Relaxed crystal structures

Ag3Cu4O8 (C2/m), relaxed in r2SCAN:
{"group": "C2/m", "cell": {"a": 12.349, "b": 5.507, "c": 5.786, "beta": 113.5}, "sites": [["Cu", "4g", 0, 0.2479, 0], ["Cu", "4i", 0.2453, 0, -0.003], ["Ag", "2d", 0, 0.5, 0.5], ["Ag", "4f", 0.25, 0.25, 0.5], ["O", "4i", 0.0849, 0, 0.2007], ["O", "4i", 0.5776, 0, 0.2162], ["O", "8j", 0.3242, 0.2442, 0.2176]]}

Ag3Cu4O8 (P-1), relaxed in r2SCAN:
{"group": "P-1", "cell": {"a": 6.584, "b": 5.536, "c": 5.907, "alpha": 85.21, "beta": 115.35, "gamma": 107.42}, "sites": [["Cu", "2i", -0.0039, 0.2471, 0.0044], ["Cu", "2i", 0.4916, 0.245, -0.0029], ["Ag", "1g", 0, 0.5, 0.5], ["Ag", "1h", 0.5, 0.5, 0.5], ["Ag", "1f", 0.5, 0, 0.5], ["O", "2i", 0.1658, 0.0383, 0.2023], ["O", "2i", 0.1507, 0.5337, 0.2201], ["O", "2i", 0.6437, 0.5272, 0.2193], ["O", "2i", 0.637, 0.0338, 0.222]]}

Na3Cu4O8 (C2/m), relaxed in r2SCAN:
{"group": "C2/m", "cell": {"a": 12.441, "b": 5.418, "c": 6.037, "beta": 118.95}, "sites": [["Cu", "4g", 0, 0.2493, 0], ["Cu", "4i", 0.2465, 0, -0.0032], ["Na", "2d", 0, 0.5, 0.5], ["Na", "4f", 0.25, 0.25, 0.5], ["O", "4i", 0.0932, 0, 0.2007], ["O", "4i", 0.5887, 0, 0.2108], ["O", "8j", 0.3308, 0.245, 0.2169]]}

Ag4Cu5O10 (P-1), relaxed in r2SCAN:
{"group": "P-1", "cell": {"a": 5.512, "b": 7.843, "c": 5.936, "alpha": 67.46, "beta": 100.26, "gamma": 88.32}, "sites": [["Cu", "2i", 0.1953, 0.1031, 0.0075], ["Cu", "2i", 0.6049, 0.2967, 0.0025], ["Cu", "1c", 0, 0.5, 0], ["Ag", "2i", 0.3513, 0.1882, 0.5032], ["Ag", "2i", 0.7946, 0.3862, 0.4971], ["O", "2i", 0.0894, 0.8892, 0.2068], ["O", "2i", 0.4821, 0.0994, 0.2259], ["O", "2i", 0.8921, 0.2966, 0.2164], ["O", "2i", 0.2765, 0.5012, 0.2242], ["O", "2i", 0.6876, 0.6903, 0.2149]]}

Ag3Cu4O8 (P-1), relaxed in r2SCAN:
{"group": "P-1", "cell": {"a": 4.81, "b": 7.227, "c": 5.933, "alpha": 106.89, "beta": 111, "gamma": 79.97}, "sites": [["Cu", "2i", 0.7524, 0.1185, 0.0199], ["Cu", "2i", 0.2508, 0.3681, 0.01], ["Ag", "2i", 0.5151, 0.2201, 0.5154], ["Ag", "1g", 0, 0.5, 0.5], ["O", "2i", 0.138, 0.0767, 0.2134], ["O", "2i", 0.6219, 0.3226, 0.2421], ["O", "2i", 0.1219, 0.5854, 0.2173], ["O", "2i", 0.6187, 0.8398, 0.2003]]}

Ag4Cu5O10 (P-1), relaxed in r2SCAN:
{"group": "P-1", "cell": {"a": 4.835, "b": 8.993, "c": 5.934, "alpha": 102.59, "beta": 110.26, "gamma": 94.88}, "sites": [["Cu", "2i", 0.7995, 0.0943, 0.0192], ["Cu", "2i", 0.3942, 0.2899, 0.0129], ["Cu", "1c", 0, 0.5, 0], ["Ag", "2i", 0.6046, 0.1727, 0.515], ["Ag", "2i", 0.2038, 0.3916, 0.509], ["O", "2i", 0.1654, 0.0646, 0.2127], ["O", "2i", 0.7467, 0.2582, 0.2424], ["O", "2i", 0.3481, 0.4633, 0.2239], ["O", "2i", 0.9579, 0.6743, 0.2107], ["O", "2i", 0.5524, 0.8757, 0.2004]]}

Ag4Cu5O10 (P-1), relaxed in r2SCAN:
{"group": "P-1", "cell": {"a": 7.192, "b": 6.344, "c": 5.941, "alpha": 114.06, "beta": 104.63, "gamma": 71.11}, "sites": [["Cu", "2i", 0.803, 0.1, 0.013], ["Cu", "2i", 0.4043, 0.3062, 0.0163], ["Cu", "1c", 0, 0.5, 0], ["Ag", "2i", 0.6464, 0.1573, 0.5005], ["Ag", "2i", 0.2063, 0.3839, 0.5004], ["O", "2i", 0.0401, 0.1355, 0.21], ["O", "2i", 0.6363, 0.3349, 0.2349], ["O", "2i", 0.2277, 0.5295, 0.2305], ["O", "2i", 0.8207, 0.7245, 0.2095], ["O", "2i", 0.4321, 0.9281, 0.204]]}
